Relaxed structures: Fm-3m SrTe(100) on P21/c ZrO2(11-1)

4 cells of SrTe(100) on 2 of ZrO2(11-1), with [001] along [101]; the film is strained by +1.7% and −2.0% in the plane and +0.3% along its normal. The learned potential PET-MAD placed the film on the substrate, for up to three pairs of terminations. DFT then relaxed up to 6 Å on each side of the interface, with the rest of the substrate held and the rest of the film rigid, and the same atoms of each slab alone.

The interface (96 O, 24 Sr, 24 Te and 48 Zr atoms), relaxed in r2SCAN+rVV10:
192
Lattice="6.7735 0 0 -0.2732 13.1328 0 0 0 50.4" pbc="T T F"
O 4.405 2.139 6.67
O 0.881 8.705 6.67
O 1.409 1.271 7.117
O 4.66 7.837 7.117
O 6.147 4.508 7.205
O 2.624 11.074 7.205
O 6.006 0.114 7.598
Zr 6.158 2.23 7.561
O 2.483 6.681 7.598
Zr 2.635 8.797 7.561
O 3.123 4.295 7.818
Zr 4.511 5.889 7.837
O 6.373 10.862 7.818
Zr 0.987 12.456 7.837
Zr 3.013 2.236 8.101
Zr 1.161 5.181 8.116
Zr 6.263 8.803 8.101
Zr 4.411 11.747 8.116
O 3.235 0.074 8.632
O 6.485 6.64 8.632
O 1.008 3.197 8.815
O 4.258 9.763 8.815
O 4.978 2.363 9.167
O 1.455 8.929 9.167
O 4.263 6.176 9.805
O 0.74 12.743 9.805
O 1.466 5.456 10.198
O 4.716 12.023 10.198
O 2.77 2.034 10.392
O 6.02 8.6 10.392
Zr 6.24 6.392 10.737
Zr 2.717 12.959 10.737
O 6.053 4.342 10.885
O 2.53 10.908 10.885
Zr 1.247 3.399 10.973
Zr 4.497 9.965 10.973
Zr 4.729 2.778 11.159
Zr 1.206 9.344 11.159
O 6.696 1.851 11.288
O 3.173 8.418 11.288
Zr 2.964 6.395 11.43
Zr 6.215 12.961 11.43
O 3.222 4.189 11.753
O 6.472 10.755 11.753
O 4.497 0.752 11.935
O 0.974 7.318 11.935
O 4.926 6.53 12.313
O 1.403 13.096 12.313
O 1.028 3.821 12.997
O 4.278 10.387 12.997
O 4.98 3.032 13.375
O 1.457 9.599 13.375
O 2.736 6.17 13.565
O 5.986 12.737 13.565
Zr 2.99 3.955 13.896
Zr 6.24 10.522 13.896
O 2.789 1.919 14.052
O 6.039 8.486 14.052
Zr 4.752 1.017 14.16
Zr 1.229 7.583 14.16
Zr 1.475 0.35 14.318
Zr 4.726 6.917 14.318
O -0.085 6.014 14.425
O 3.165 12.581 14.425
Zr 6.487 3.979 14.581
Zr 2.964 10.545 14.581
O -0.032 1.763 14.912
O 3.218 8.33 14.912
O 4.497 4.901 15.102
O 0.974 11.468 15.102
O 1.676 4.113 15.48
O 4.926 10.679 15.48
O 4.551 1.404 16.164
O 1.028 7.971 16.164
O 1.73 0.616 16.542
O 4.98 7.182 16.542
O 6.259 3.754 16.732
O 2.736 10.32 16.732
Zr 6.514 1.538 17.063
Zr 2.99 8.105 17.063
O 2.789 6.069 17.219
O 6.039 12.636 17.219
Zr 4.752 5.167 17.326
Zr 1.229 11.733 17.326
Zr 1.475 4.5 17.485
Zr 4.726 11.067 17.485
O 3.438 3.598 17.592
O -0.085 10.164 17.592
Zr 3.237 1.562 17.748
Zr 6.487 8.128 17.748
O -0.032 5.913 18.079
O 3.218 12.479 18.079
O 1.247 2.485 18.269
O 4.497 9.051 18.269
O 5.2 1.696 18.647
O 1.676 8.263 18.647
O 4.551 5.554 19.331
O 1.028 12.12 19.331
O 1.705 4.756 19.686
O 4.975 11.362 19.741
O 3.01 1.318 19.905
O 6.254 7.913 19.888
Zr 6.51 5.692 20.196
Zr 2.981 12.261 20.252
O 6.29 3.666 20.406
O 2.793 10.233 20.38
Zr 1.496 2.738 20.493
Zr 4.738 9.317 20.499
Zr 4.974 2.107 20.668
O 3.424 7.751 20.707
Zr 1.477 8.667 20.651
O 0.167 1.177 20.766
Zr 3.201 5.702 20.869
Zr 6.515 12.275 20.943
O 3.456 3.485 21.231
O -0.043 10.062 21.238
O 1.239 6.634 21.404
O 4.769 0.069 21.522
O 5.16 6.001 21.727
O 1.713 12.415 21.892
O 1.268 3.104 22.48
O 4.542 9.644 22.542
O 1.743 8.796 22.803
O 5.164 2.397 22.89
O 2.971 5.428 22.957
O 6.26 12.008 23.072
Zr -0.18 9.842 23.405
Zr 3.169 3.269 23.513
Zr 5.068 0.353 23.609
O 0.173 5.315 23.587
Zr 1.549 6.866 23.556
O 3.056 1.187 23.661
Zr 5.007 6.252 23.667
O 6.435 7.794 23.927
Zr 1.434 12.77 23.944
Zr -0.052 3.348 24.02
Zr 3.429 9.757 24.244
O 0.15 1.085 24.307
O 3.443 7.535 24.356
O 1.452 10.677 24.399
O 4.718 4.437 24.55
O 3.58 12.045 24.481
O 1.763 3.358 24.977
O 5.349 10.034 24.984
Te 4.6 2.209 26.937
Te 0.541 5.864 26.901
Sr -0.001 9.136 26.912
Sr 3.928 5.522 26.969
Sr 4.051 12.095 27.051
Te 0.702 12.365 27.102
Sr 1.198 2.411 27.156
Te 3.375 8.912 27.258
Te 4.031 5.674 30.299
Sr 0.637 5.779 30.31
Sr 4.282 2.396 30.358
Te 0.88 2.484 30.411
Te 0.433 9.034 30.366
Sr 3.85 8.99 30.438
Sr 0.588 12.299 30.393
Te 3.972 12.271 30.393
Sr 0.74 2.441 33.705
Te 4.127 2.441 33.705
Te 0.671 5.724 33.705
Sr 4.058 5.724 33.705
Sr 0.603 9.007 33.705
Te 3.99 9.007 33.705
Te 0.535 12.29 33.705
Sr 3.922 12.29 33.705
Te 0.74 2.441 37.054
Sr 4.127 2.441 37.054
Sr 0.671 5.724 37.054
Te 4.058 5.724 37.054
Te 0.603 9.007 37.054
Sr 3.99 9.007 37.054
Sr 0.535 12.29 37.054
Te 3.922 12.29 37.054
Sr 0.748 2.444 40.405
Te 4.131 2.446 40.361
Te 0.676 5.73 40.361
Sr 4.066 5.728 40.405
Sr 0.611 9.011 40.405
Te 3.994 9.013 40.361
Te 0.539 12.296 40.361
Sr 3.93 12.294 40.405
Sr 4.13 2.444 43.618
Sr 0.675 5.728 43.618
Sr 3.994 9.011 43.618
Sr 0.539 12.294 43.618
Te 0.743 2.447 43.747
Te 4.062 5.73 43.747
Te 0.607 9.013 43.747
Te 3.925 12.296 43.747

The strained slab of Fm-3m SrTe(100) alone (24 Sr and 24 Te atoms), relaxed in r2SCAN+rVV10:
48
Lattice="6.7735 0 0 -0.2732 13.1328 0 0 0 30.24" pbc="T T F"
Te 4.136 2.434 6.753
Te 0.681 5.717 6.753
Te 3.999 9 6.753
Te 0.544 12.283 6.753
Sr 0.75 2.431 6.881
Sr 4.068 5.715 6.881
Sr 0.613 8.998 6.881
Sr 3.931 12.281 6.881
Te 0.749 2.432 10.138
Sr 4.136 2.43 10.095
Sr 0.68 5.713 10.095
Te 4.067 5.716 10.138
Te 0.612 8.999 10.138
Sr 3.999 8.996 10.095
Sr 0.544 12.28 10.095
Te 3.931 12.282 10.138
Sr 0.746 2.428 13.445
Te 4.133 2.428 13.445
Te 0.678 5.711 13.445
Sr 4.064 5.711 13.445
Sr 0.609 8.995 13.445
Te 3.996 8.995 13.445
Te 0.541 12.278 13.445
Sr 3.928 12.278 13.445
Te 0.746 2.428 16.794
Sr 4.133 2.428 16.794
Sr 0.678 5.711 16.794
Te 4.064 5.711 16.794
Te 0.609 8.995 16.794
Sr 3.996 8.995 16.794
Sr 0.541 12.278 16.794
Te 3.928 12.278 16.794
Sr 0.754 2.432 20.145
Te 4.137 2.434 20.101
Te 0.682 5.717 20.101
Sr 4.072 5.715 20.145
Sr 0.617 8.998 20.145
Te 4 9 20.101
Te 0.545 12.284 20.101
Sr 3.936 12.281 20.145
Sr 4.137 2.432 23.358
Sr 0.682 5.715 23.358
Sr 4 8.998 23.358
Sr 0.545 12.282 23.358
Te 0.75 2.434 23.487
Te 4.068 5.718 23.487
Te 0.613 9.001 23.487
Te 3.931 12.284 23.487
